Relaxed structures from a DFT study of these cases:
- bis(ethylcyclopentadienyl)ruthenium adsorbed on a full inhibitor layer of pivalic acid (bound by tBuCOOH → C5H9O2* + ½ H2; 3.8 per nm²) on bare Ru(0001)
- the reaction Ru(EtCp)2 → C14H17Ru* + H* (by C-H scission; Ru(EtCp)2 = bis(ethylcyclopentadienyl)ruthenium) at a full inhibitor layer of pivalic acid (bound by tBuCOOH → C5H9O2* + ½ H2; 3.8 per nm²) on bare Ru(0001)
- the reaction [C5H9O2]* + Ru(EtCp)2 → EtCp* + [C5H9O2]Ru(EtCp)* (Ru(EtCp)2 = bis(ethylcyclopentadienyl)ruthenium) at a full inhibitor layer of pivalic acid (bound by tBuCOOH → C5H9O2* + ½ H2; 3.8 per nm²) on bare Ru(0001)
- bis(ethylcyclopentadienyl)ruthenium adsorbed on a full inhibitor layer of pivalic acid (bound by tBuCOOH → C5H9O2* + ½ H2; 3.8 per nm²), less one molecule per cell, on bare Ru(0001)
- the reaction Ru(EtCp)2 → C14H17Ru* + H* (by C-H scission; Ru(EtCp)2 = bis(ethylcyclopentadienyl)ruthenium) at a full inhibitor layer of pivalic acid (bound by tBuCOOH → C5H9O2* + ½ H2; 3.8 per nm²), less one molecule per cell, on bare Ru(0001)

They can include metastable forms and reference structures, such as a clean host or a free molecule. Learned potentials proposed many of the starting structures, and made any amorphous part.

A slab (C25H45O10Ru100), relaxed in r2SCAN+rVV10 with the first 50 atoms held:
180
Lattice="13.485 0 0 -6.7425 11.6784 0 0 0 25" pbc="T T F"
Ru 0 1.557 6
Ru 2.697 1.557 6
Ru 5.394 1.557 6
Ru 8.091 1.557 6
Ru 10.788 1.557 6
Ru -1.349 3.893 6
Ru 1.348 3.893 6
Ru 4.045 3.893 6
Ru 6.742 3.893 6
Ru 9.439 3.893 6
Ru -2.697 6.229 6
Ru 0 6.229 6
Ru 2.697 6.229 6
Ru 5.394 6.229 6
Ru 8.091 6.229 6
Ru -4.046 8.564 6
Ru -1.349 8.564 6
Ru 1.348 8.564 6
Ru 4.045 8.564 6
Ru 6.742 8.564 6
Ru -5.394 10.9 6
Ru -2.697 10.9 6
Ru 0 10.9 6
Ru 2.697 10.9 6
Ru 5.394 10.9 6
Ru 1.348 0.779 8.126
Ru 4.045 0.779 8.126
Ru 6.742 0.779 8.126
Ru 9.439 0.779 8.126
Ru 12.136 0.779 8.126
Ru 0 3.114 8.126
Ru 2.697 3.114 8.126
Ru 5.394 3.114 8.126
Ru 8.091 3.114 8.126
Ru 10.788 3.114 8.126
Ru -1.349 5.45 8.126
Ru 1.348 5.45 8.126
Ru 4.045 5.45 8.126
Ru 6.742 5.45 8.126
Ru 9.439 5.45 8.126
Ru -2.697 7.786 8.126
Ru 0 7.786 8.126
Ru 2.697 7.786 8.126
Ru 5.394 7.786 8.126
Ru 8.091 7.786 8.126
Ru -4.046 10.121 8.126
Ru -1.349 10.121 8.126
Ru 1.348 10.121 8.126
Ru 4.045 10.121 8.126
Ru 6.742 10.121 8.126
Ru 6.747 3.898 10.232
Ru 5.39 6.229 10.237
Ru 2.7 10.901 10.242
Ru -0.006 1.56 10.253
Ru 2.698 1.563 10.255
Ru 5.393 1.561 10.256
Ru 8.096 1.555 10.253
Ru 10.79 1.558 10.265
Ru -1.351 3.894 10.263
Ru 1.352 3.891 10.253
Ru 4.032 3.897 10.258
Ru 9.443 3.889 10.271
Ru -2.697 6.236 10.259
Ru -0.002 6.225 10.256
Ru 2.699 6.23 10.254
Ru 8.089 6.233 10.25
Ru -4.04 8.569 10.276
Ru -1.358 8.563 10.268
Ru 1.35 8.56 10.252
Ru 4.04 8.561 10.251
Ru 6.738 8.567 10.252
Ru -5.391 10.901 10.256
Ru -2.696 10.895 10.269
Ru -0.004 10.891 10.266
Ru 5.399 10.896 10.258
Ru 1.348 0.793 12.314
Ru 4.048 0.815 12.28
Ru 6.745 0.779 12.305
Ru 9.438 0.761 12.27
Ru 12.118 0.764 12.32
Ru 2.698 3.136 12.295
Ru 8.04 3.122 12.305
Ru 10.804 3.106 12.341
Ru 0.035 3.159 12.285
Ru 5.399 3.166 12.292
Ru -1.321 5.44 12.295
Ru 1.355 5.445 12.309
Ru 9.447 5.422 12.275
Ru 4.025 5.465 12.3
Ru 6.718 5.478 12.268
Ru 0.016 7.721 12.28
Ru 2.706 7.762 12.301
Ru 5.367 7.788 12.296
Ru 8.083 7.778 12.318
Ru -1.315 10.099 12.338
Ru 1.362 10.114 12.309
Ru 4.055 10.088 12.281
Ru 6.705 10.093 12.281
Ru -4.055 10.157 12.337
Ru -2.714 7.751 12.362
O 6.802 3.228 14.155
O 1.353 0.615 14.377
O 11.8 0.774 14.411
O 6.558 1.022 14.428
O 10.953 2.847 14.422
O 8.22 7.623 14.385
O -1.006 9.892 14.402
O 1.233 10.056 14.376
O -4.202 10.392 14.425
O -3.028 7.479 14.465
H 3.632 1.847 14.747
C 6.31 2.205 14.77
C 0.131 9.8 14.948
C 11.211 1.737 14.98
C -4.178 7.321 14.967
C -4.916 11.283 14.972
H 4.44 4.243 15.08
H 9.642 4.711 15.11
H 7.909 5.118 15.156
H 8.801 0.735 15.541
H -0.624 7.355 15.51
H 1.152 7.406 15.504
H 4.421 0.511 15.621
H 6.141 10.593 15.571
C 4.137 1.563 15.681
H 8.796 2.5 15.685
C 8.836 5.112 15.733
H 7.221 9.194 15.689
C 5.352 2.456 15.93
C 4.929 3.921 16.005
C 0.257 7.674 16.073
C 9.118 1.577 16.163
H 5.783 4.577 16.182
C 6.9 10.107 16.187
C 9.156 6.519 16.262
C 0.212 9.191 16.342
H 3.977 11.061 16.336
C 10.635 1.548 16.381
C -5.383 11.051 16.403
H 0.211 1.214 16.451
H 3.421 1.703 16.489
H -2.213 6.107 16.496
H 7.057 7.021 16.522
H 2.371 9.351 16.509
H 8.702 4.437 16.582
H -1.92 9.28 16.586
H 10.89 3.66 16.831
H 4.218 4.047 16.824
H -3.967 9.458 16.76
C 10.971 0.204 17.007
H 0.278 7.134 17.024
C 0.917 0.67 17.074
H 8.629 1.481 17.133
C -3.05 6.481 17.086
C 7.969 6.965 17.115
C -1.028 9.549 17.144
C 1.478 9.622 17.072
H 6.452 9.843 17.148
H 6.402 1.027 17.196
C -4.318 10.366 17.246
H 1.491 10.701 17.233
H 12.017 0.128 17.27
H 1.763 1.326 17.276
C 6.009 2.042 17.252
C 11.082 2.694 17.291
H -1.066 10.622 17.348
H -3.46 11.019 17.407
H -1.336 2.624 17.511
H 6.818 2.722 17.521
H -2.788 7.468 17.465
H 8.14 7.932 17.583
H 10.384 0.089 17.921
H -3.194 5.817 17.942
H 7.819 6.23 17.91
H 0.451 0.439 18.035
H 5.255 2.079 18.043
H 1.517 9.13 18.047
H -1.023 9.021 18.101
H 10.538 2.641 18.238
H -4.735 10.105 18.222

A slab (C39H63O10Ru101), relaxed in r2SCAN+rVV10 with the first 50 atoms held:
213
Lattice="13.485 0 0 -6.7425 11.6784 0 0 0 30" pbc="T T F"
Ru 0 1.557 6
Ru 2.697 1.557 6
Ru 5.394 1.557 6
Ru 8.091 1.557 6
Ru 10.788 1.557 6
Ru -1.349 3.893 6
Ru 1.348 3.893 6
Ru 4.045 3.893 6
Ru 6.742 3.893 6
Ru 9.439 3.893 6
Ru -2.697 6.229 6
Ru 0 6.229 6
Ru 2.697 6.229 6
Ru 5.394 6.229 6
Ru 8.091 6.229 6
Ru -4.046 8.564 6
Ru -1.349 8.564 6
Ru 1.348 8.564 6
Ru 4.045 8.564 6
Ru 6.742 8.564 6
Ru -5.394 10.9 6
Ru -2.697 10.9 6
Ru 0 10.9 6
Ru 2.697 10.9 6
Ru 5.394 10.9 6
Ru 1.348 0.779 8.126
Ru 4.045 0.779 8.126
Ru 6.742 0.779 8.126
Ru 9.439 0.779 8.126
Ru 12.136 0.779 8.126
Ru 0 3.114 8.126
Ru 2.697 3.114 8.126
Ru 5.394 3.114 8.126
Ru 8.091 3.114 8.126
Ru 10.788 3.114 8.126
Ru -1.349 5.45 8.126
Ru 1.348 5.45 8.126
Ru 4.045 5.45 8.126
Ru 6.742 5.45 8.126
Ru 9.439 5.45 8.126
Ru -2.697 7.786 8.126
Ru 0 7.786 8.126
Ru 2.697 7.786 8.126
Ru 5.394 7.786 8.126
Ru 8.091 7.786 8.126
Ru -4.046 10.121 8.126
Ru -1.349 10.121 8.126
Ru 1.348 10.121 8.126
Ru 4.045 10.121 8.126
Ru 6.742 10.121 8.126
Ru -1.352 3.888 10.248
Ru 6.742 3.895 10.25
Ru 5.389 6.226 10.237
Ru 8.086 6.234 10.248
Ru 4.049 8.567 10.243
Ru -5.391 10.893 10.246
Ru 2.698 10.897 10.248
Ru -0.01 1.567 10.257
Ru 2.702 1.565 10.256
Ru 5.399 1.561 10.264
Ru 8.09 1.553 10.256
Ru 10.792 1.558 10.269
Ru 1.337 3.878 10.25
Ru 4.041 3.895 10.263
Ru 9.444 3.887 10.259
Ru -2.694 6.236 10.251
Ru -0.003 6.228 10.252
Ru 2.706 6.233 10.265
Ru -4.04 8.561 10.265
Ru -1.359 8.572 10.257
Ru 1.351 8.571 10.25
Ru 6.739 8.561 10.254
Ru -2.696 10.899 10.256
Ru 0.004 10.905 10.272
Ru 5.395 10.899 10.256
Ru 1.361 0.746 12.291
Ru 4.047 0.796 12.271
Ru 6.727 0.816 12.341
Ru 9.429 0.76 12.288
Ru 12.133 0.776 12.321
Ru 2.675 3.143 12.333
Ru 5.411 3.142 12.314
Ru 8.11 3.14 12.27
Ru 10.808 3.112 12.344
Ru -1.347 5.443 12.283
Ru 9.446 5.409 12.26
Ru 1.366 5.463 12.306
Ru 4.059 5.477 12.295
Ru 6.74 5.456 12.276
Ru -2.705 7.747 12.339
Ru -0.002 7.735 12.273
Ru 2.732 7.777 12.314
Ru 5.37 7.779 12.298
Ru 8.087 7.766 12.313
Ru -4.046 10.129 12.308
Ru -1.335 10.119 12.316
Ru 1.343 10.106 12.323
Ru 4.061 10.086 12.281
Ru 6.7 10.09 12.275
Ru 0.074 3.177 12.355
H 1.388 6.994 13.358
O 1.359 0.444 14.337
C 0.965 3.344 14.337
O 11.97 0.887 14.423
O 10.866 2.84 14.448
H 2.072 3.128 14.405
O 5.609 3.109 14.384
O -2.996 7.366 14.425
O 8.258 7.565 14.385
O 1.1 9.88 14.381
O -1.139 9.959 14.384
O -4.195 10.229 14.387
H 8.963 0.745 14.484
O 6.515 1.059 14.451
H 0.524 2.407 14.693
H 8.761 4.59 14.849
C -4.145 7.19 14.928
C -0.026 9.734 14.94
C -4.968 11.077 14.916
C 11.179 1.721 14.955
C 5.959 2.056 14.993
H 3.198 11.035 15.075
H -0.359 4.856 15.168
H 1.333 5.33 15.154
H -0.521 7.237 15.212
C 0.658 4.489 15.333
H 7.329 5.536 15.327
H 6.015 10.378 15.317
C 9.411 0.259 15.378
H 1.209 7.472 15.532
H 7.047 8.946 15.479
H 3.435 2.032 15.663
C 8.292 5.151 15.669
H 4.121 0.397 15.766
H -2.471 5.147 15.857
C 0.208 7.585 15.949
C 6.728 9.864 15.969
H 1.818 11.664 15.992
C 10.332 1.23 16.123
H 8.701 2.631 16.054
C 9.192 6.292 16.165
C 4.069 1.373 16.257
H -2.166 8.824 16.268
C -0.038 9.059 16.31
C -5.558 10.782 16.28
H -0.027 0.895 16.353
C 5.487 1.943 16.437
H 5.021 4.071 16.526
H 8.118 4.464 16.492
C -2.935 5.774 16.621
H 6.394 0.025 16.666
C 9.515 2.359 16.721
H -4.099 9.245 16.692
H 2.062 9.393 16.742
C 0.796 3.993 16.751
H -2.258 6.595 16.848
H 0.132 6.95 16.835
H 4.91 11.34 16.835
C 0.729 0.385 16.939
H 10.118 3.247 16.887
C -1.411 9.212 16.946
H 6.218 9.604 16.902
H 2.999 4.006 17.042
H 7.585 7.486 17.044
H 1.566 1.064 17.063
C 5.468 3.294 17.145
H -1.651 10.253 17.148
C 11.036 0.461 17.23
C 6.292 0.94 17.238
H 3.61 1.25 17.239
C 1.094 9.516 17.229
C -4.56 10.09 17.189
H -1.295 3.497 17.345
H 6.483 3.608 17.394
C 2.03 3.714 17.411
C 8.469 6.931 17.354
H 7.284 1.314 17.477
H 10.43 5.186 17.534
H 0.991 10.551 17.548
H -3.772 10.779 17.491
C -0.241 3.449 17.571
H 9.097 2.047 17.68
H 11.654 1.115 17.845
H 10.268 0.015 17.869
H 0.324 0.162 17.927
H -4.359 7.589 17.919
H -1.472 8.671 17.891
H 8.15 6.128 18.024
H 4.909 3.21 18.08
H 1.08 8.907 18.129
H -5.07 9.742 18.089
H 5.777 0.711 18.175
C 1.769 2.938 18.584
C 0.35 2.783 18.689
Ru 0.875 4.841 18.893
H 2.313 7.401 18.851
H -0.4 7.513 18.878
H 2.505 2.535 19.265
H -0.173 2.238 19.46
C 1.647 6.813 19.463
C 0.22 6.867 19.472
H 4.109 5.596 19.886
C 2.067 5.827 20.408
C -0.257 5.916 20.419
H -1.291 5.73 20.667
C 3.478 5.502 20.775
C 0.881 5.276 21
H 3.539 4.458 21.094
H 3.981 7.459 21.571
H 0.862 4.504 21.755
C 4.006 6.414 21.885
H 5.034 6.162 22.146
H 3.395 6.324 22.785

A slab (C39H63O10Ru101), relaxed in r2SCAN+rVV10 with the first 50 atoms held:
213
Lattice="13.485 0 0 -6.7425 11.6784 0 0 0 30" pbc="T T F"
Ru 0 1.557 6
Ru 2.697 1.557 6
Ru 5.394 1.557 6
Ru 8.091 1.557 6
Ru 10.788 1.557 6
Ru -1.349 3.893 6
Ru 1.348 3.893 6
Ru 4.045 3.893 6
Ru 6.742 3.893 6
Ru 9.439 3.893 6
Ru -2.697 6.229 6
Ru 0 6.229 6
Ru 2.697 6.229 6
Ru 5.394 6.229 6
Ru 8.091 6.229 6
Ru -4.046 8.564 6
Ru -1.349 8.564 6
Ru 1.348 8.564 6
Ru 4.045 8.564 6
Ru 6.742 8.564 6
Ru -5.394 10.9 6
Ru -2.697 10.9 6
Ru 0 10.9 6
Ru 2.697 10.9 6
Ru 5.394 10.9 6
Ru 1.348 0.779 8.126
Ru 4.045 0.779 8.126
Ru 6.742 0.779 8.126
Ru 9.439 0.779 8.126
Ru 12.136 0.779 8.126
Ru 0 3.114 8.126
Ru 2.697 3.114 8.126
Ru 5.394 3.114 8.126
Ru 8.091 3.114 8.126
Ru 10.788 3.114 8.126
Ru -1.349 5.45 8.126
Ru 1.348 5.45 8.126
Ru 4.045 5.45 8.126
Ru 6.742 5.45 8.126
Ru 9.439 5.45 8.126
Ru -2.697 7.786 8.126
Ru 0 7.786 8.126
Ru 2.697 7.786 8.126
Ru 5.394 7.786 8.126
Ru 8.091 7.786 8.126
Ru -4.046 10.121 8.126
Ru -1.349 10.121 8.126
Ru 1.348 10.121 8.126
Ru 4.045 10.121 8.126
Ru 6.742 10.121 8.126
Ru 5.392 1.562 10.246
Ru 8.1 1.558 10.25
Ru -1.352 3.892 10.25
Ru 6.746 3.898 10.242
Ru 5.386 6.223 10.235
Ru 8.088 6.229 10.244
Ru 1.35 8.563 10.245
Ru -5.386 10.899 10.249
Ru 2.699 10.906 10.234
Ru -0.006 1.567 10.263
Ru 2.697 1.563 10.263
Ru 10.794 1.561 10.266
Ru 1.336 3.885 10.257
Ru 4.037 3.896 10.275
Ru 9.442 3.888 10.272
Ru -2.695 6.234 10.261
Ru -0.008 6.225 10.254
Ru 2.7 6.232 10.26
Ru -4.036 8.562 10.26
Ru -1.355 8.566 10.265
Ru 4.041 8.563 10.253
Ru 6.741 8.566 10.252
Ru -2.69 10.898 10.258
Ru -0.002 10.893 10.256
Ru 5.402 10.898 10.258
Ru 1.362 0.746 12.313
Ru 4.06 0.806 12.272
Ru 6.747 0.785 12.284
Ru 9.449 0.763 12.266
Ru 12.127 0.771 12.325
Ru 2.666 3.146 12.339
Ru 8.039 3.12 12.311
Ru 10.816 3.1 12.346
Ru 5.401 3.166 12.285
Ru 9.447 5.418 12.275
Ru -1.341 5.45 12.288
Ru 1.362 5.482 12.302
Ru 4.042 5.482 12.3
Ru 6.711 5.476 12.268
Ru 0.015 7.738 12.274
Ru -2.706 7.752 12.348
Ru 2.698 7.767 12.298
Ru 5.367 7.77 12.316
Ru 8.097 7.769 12.298
Ru -4.031 10.133 12.302
Ru -1.313 10.112 12.337
Ru 1.361 10.126 12.289
Ru 4.047 10.108 12.291
Ru 6.722 10.101 12.285
Ru 0.07 3.176 12.365
H 5.374 9.314 13.395
O 6.966 3.169 14.238
C 1.018 3.373 14.321
O 1.241 10.171 14.339
O 1.406 0.442 14.388
O 11.87 0.78 14.434
O 6.643 0.963 14.375
O 10.925 2.81 14.431
H 2.128 3.157 14.35
O -3.007 7.504 14.447
O 8.238 7.624 14.359
O -0.995 9.963 14.419
O -4.087 10.263 14.372
H 1.044 5.538 14.667
C 6.54 2.123 14.845
H 0.609 2.473 14.792
H 3.973 1.799 14.943
C -4.159 7.331 14.939
C 0.157 9.883 14.933
C -4.829 11.105 14.948
C 11.251 1.725 15
H 9.925 4.826 14.983
H 8.15 5.018 14.971
H 4.288 3.548 15.05
H 1.13 7.534 15.087
C 0.771 4.616 15.204
H -0.639 7.478 15.272
H -0.308 4.691 15.384
C 4.32 2.604 15.603
C 9.049 5.089 15.585
H 6.211 10.546 15.636
H 8.888 0.663 15.693
H 7.155 9.053 15.679
H 8.852 2.43 15.78
C 0.302 7.705 15.782
C 5.735 2.308 16.117
C 9.184 6.486 16.201
H 2.487 9.33 16.202
C 6.948 9.982 16.206
H 5.27 0.212 16.302
C 9.207 1.531 16.278
H 2.875 6.399 16.346
C 0.324 9.165 16.263
C 10.732 1.549 16.429
H 3.632 2.676 16.443
H 6.216 4.404 16.408
H 8.964 4.353 16.383
H 7.037 6.788 16.366
C -5.252 10.81 16.379
H 4.15 11.065 16.437
C 1.562 4.596 16.498
H -2.166 6.291 16.541
H 0.484 1.021 16.572
H 0.42 7.032 16.635
H -3.873 9.157 16.572
H -1.769 9.274 16.692
H 10.995 3.68 16.811
C 5.688 1.012 16.911
C 2.617 5.489 16.869
C 1.67 9.468 16.911
C 6.233 3.469 16.967
C 7.92 6.78 17.005
C 11.143 0.235 17.073
C 1.218 0.427 17.113
C -3.076 6.522 17.096
C -4.181 10.038 17.126
H 6.682 0.704 17.239
H 2.137 1.009 17.196
C -0.829 9.382 17.224
H 6.525 9.745 17.187
H 12.205 0.203 17.289
H 8.752 1.461 17.269
C 11.188 2.726 17.296
H 7.25 3.294 17.322
H 1.71 10.495 17.281
H -3.301 10.663 17.283
H -1.228 2.667 17.508
H 0.891 2.711 17.472
C 1.575 3.536 17.458
H 7.981 7.735 17.525
H -2.955 7.5 17.564
H 1.83 8.787 17.75
H -0.794 10.362 17.693
H 5.059 1.149 17.795
H 5.584 3.575 17.836
H 7.796 5.996 17.756
H -3.194 5.781 17.891
H 10.604 0.125 18.019
C 3.312 4.953 17.995
H -0.786 8.636 18.015
H 0.848 0.226 18.122
H -4.557 9.732 18.106
H 10.656 2.703 18.252
C 2.679 3.721 18.353
H 4.171 5.396 18.477
H -1.277 6.76 18.62
Ru 1.287 5.295 18.663
H 2.97 3.056 19.154
C -0.52 6.388 19.285
H 0.896 8.114 19.491
H -1.247 4.321 19.74
C 0.634 7.096 19.735
C -0.51 5.095 19.886
C 1.377 6.242 20.611
C 0.654 5.008 20.708
H 3.203 7.31 20.775
H 0.959 4.149 21.288
C 2.61 6.609 21.37
H 3.228 5.718 21.513
H 1.683 8.138 22.603
C 2.279 7.232 22.728
H 1.702 6.538 23.342
H 3.188 7.495 23.273

A slab (C25H45O10Ru100), relaxed in r2SCAN+rVV10 with the first 50 atoms held:
180
Lattice="13.485 0 0 -6.7425 11.6784 0 0 0 25" pbc="T T F"
Ru 0 1.557 6
Ru 2.697 1.557 6
Ru 5.394 1.557 6
Ru 8.091 1.557 6
Ru 10.788 1.557 6
Ru -1.349 3.893 6
Ru 1.348 3.893 6
Ru 4.045 3.893 6
Ru 6.742 3.893 6
Ru 9.439 3.893 6
Ru -2.697 6.229 6
Ru 0 6.229 6
Ru 2.697 6.229 6
Ru 5.394 6.229 6
Ru 8.091 6.229 6
Ru -4.046 8.564 6
Ru -1.349 8.564 6
Ru 1.348 8.564 6
Ru 4.045 8.564 6
Ru 6.742 8.564 6
Ru -5.394 10.9 6
Ru -2.697 10.9 6
Ru 0 10.9 6
Ru 2.697 10.9 6
Ru 5.394 10.9 6
Ru 1.348 0.779 8.126
Ru 4.045 0.779 8.126
Ru 6.742 0.779 8.126
Ru 9.439 0.779 8.126
Ru 12.136 0.779 8.126
Ru 0 3.114 8.126
Ru 2.697 3.114 8.126
Ru 5.394 3.114 8.126
Ru 8.091 3.114 8.126
Ru 10.788 3.114 8.126
Ru -1.349 5.45 8.126
Ru 1.348 5.45 8.126
Ru 4.045 5.45 8.126
Ru 6.742 5.45 8.126
Ru 9.439 5.45 8.126
Ru -2.697 7.786 8.126
Ru 0 7.786 8.126
Ru 2.697 7.786 8.126
Ru 5.394 7.786 8.126
Ru 8.091 7.786 8.126
Ru -4.046 10.121 8.126
Ru -1.349 10.121 8.126
Ru 1.348 10.121 8.126
Ru 4.045 10.121 8.126
Ru 6.742 10.121 8.126
Ru 6.745 3.899 10.234
Ru 5.39 6.23 10.235
Ru 2.701 10.902 10.242
Ru -0.006 1.559 10.256
Ru 2.697 1.561 10.254
Ru 5.394 1.561 10.252
Ru 8.095 1.556 10.255
Ru 10.79 1.557 10.268
Ru -1.351 3.893 10.264
Ru 1.351 3.89 10.254
Ru 4.031 3.899 10.254
Ru 9.441 3.887 10.277
Ru -2.697 6.233 10.259
Ru -0.001 6.224 10.256
Ru 2.699 6.231 10.253
Ru 8.089 6.233 10.251
Ru -4.04 8.567 10.271
Ru -1.356 8.564 10.269
Ru 1.35 8.561 10.252
Ru 4.04 8.562 10.252
Ru 6.738 8.568 10.251
Ru -5.392 10.901 10.255
Ru -2.691 10.894 10.264
Ru -0.003 10.892 10.268
Ru 5.401 10.897 10.259
Ru 1.356 0.789 12.318
Ru 4.052 0.812 12.271
Ru 6.733 0.782 12.313
Ru 9.436 0.762 12.272
Ru 12.12 0.764 12.328
Ru 2.702 3.133 12.296
Ru 8.034 3.128 12.31
Ru 10.802 3.104 12.341
Ru 0.035 3.158 12.288
Ru 5.403 3.163 12.289
Ru -1.32 5.437 12.295
Ru 1.358 5.441 12.307
Ru 9.446 5.422 12.28
Ru 4.027 5.469 12.297
Ru 6.72 5.479 12.267
Ru 0.014 7.721 12.28
Ru 2.708 7.762 12.3
Ru 5.369 7.79 12.296
Ru 8.086 7.783 12.313
Ru -1.309 10.094 12.346
Ru 1.365 10.12 12.309
Ru 4.058 10.09 12.281
Ru 6.706 10.095 12.283
Ru -4.044 10.154 12.324
Ru -2.714 7.752 12.357
O 6.665 3.21 14.187
O 1.44 0.618 14.388
O 11.801 0.781 14.426
O 6.454 0.998 14.427
O 10.905 2.832 14.419
O 8.23 7.675 14.378
O -0.974 9.819 14.421
O 1.256 10.073 14.374
O -4.126 10.386 14.405
O -3.019 7.511 14.459
C 6.271 2.168 14.842
C 0.174 9.733 14.945
C 11.192 1.736 14.987
H 8.066 5.08 15.031
C -4.171 7.364 14.959
C -4.823 11.278 14.969
H 3.567 2.039 15.117
H 4.081 3.736 15.107
H 9.832 4.822 15.054
H 1.255 7.331 15.239
H -0.516 7.229 15.345
H 8.796 0.693 15.623
C 8.967 5.132 15.648
H 6.219 10.707 15.616
H 8.773 2.461 15.702
C 4.064 2.82 15.703
H 7.216 9.246 15.705
C 0.39 7.527 15.88
C 5.484 2.402 16.128
C 9.11 1.561 16.212
C 9.153 6.539 16.236
C 6.961 10.176 16.212
H 4.989 0.307 16.325
C 0.325 9.014 16.284
C 10.635 1.562 16.401
H 6.137 4.459 16.378
H 7.016 6.916 16.394
H 2.49 9.193 16.371
C -5.261 11.042 16.406
H 4.057 11.076 16.406
H 0.449 1.271 16.526
H 8.853 4.42 16.465
H 3.467 3.006 16.599
H -2.198 6.321 16.581
H -1.796 9.086 16.63
H -3.928 9.362 16.673
H 10.9 3.689 16.8
H 0.483 6.907 16.777
C 5.418 1.109 16.927
C 11.03 0.246 17.05
C 6.086 3.537 16.956
C 7.9 6.896 17.032
C 1.618 9.411 16.987
C 1.16 0.681 17.104
C -3.106 6.553 17.137
H 6.413 0.792 17.244
H 2.066 1.276 17.235
H 8.629 1.497 17.192
C -0.877 9.248 17.185
H 6.523 9.934 17.184
C -4.218 10.269 17.199
H 1.625 10.477 17.222
H 12.088 0.223 17.289
C 11.094 2.732 17.277
H 7.088 3.29 17.308
H -3.321 10.865 17.362
H -1.32 2.663 17.479
H 7.995 7.863 17.524
H -2.978 7.522 17.619
H -0.88 10.262 17.583
H 4.802 1.256 17.818
H 5.453 3.712 17.829
H 7.75 6.139 17.806
H -3.233 5.804 17.922
H 1.704 8.855 17.924
H 10.471 0.132 17.982
H -0.843 8.554 18.028
H 0.742 0.482 18.094
H 10.568 2.701 18.235
H -4.627 9.997 18.175
